Relaxed crystal structures

Pd6Ag2S (Fm-3m), relaxed in HSE06:
{"group": "Fm-3m", "cell": {"a": 8.323}, "sites": [["Pd", "24e", 0.2637, 0, 0], ["Ag", "8c", 0.25, 0.25, 0.25], ["S", "4a", 0, 0, 0]]}

Pd6Ag2S (Cmmm), relaxed in HSE06:
{"group": "Cmmm", "cell": {"a": 3.993, "b": 17.98, "c": 3.93}, "sites": [["S", "2a", 0, 0, 0], ["Pd", "4i", 0, 0.4231, 0], ["Pd", "4j", 0, 0.0772, 0.5], ["Pd", "4j", 0, 0.3052, 0.5], ["Ag", "4i", 0, 0.1927, 0]]}
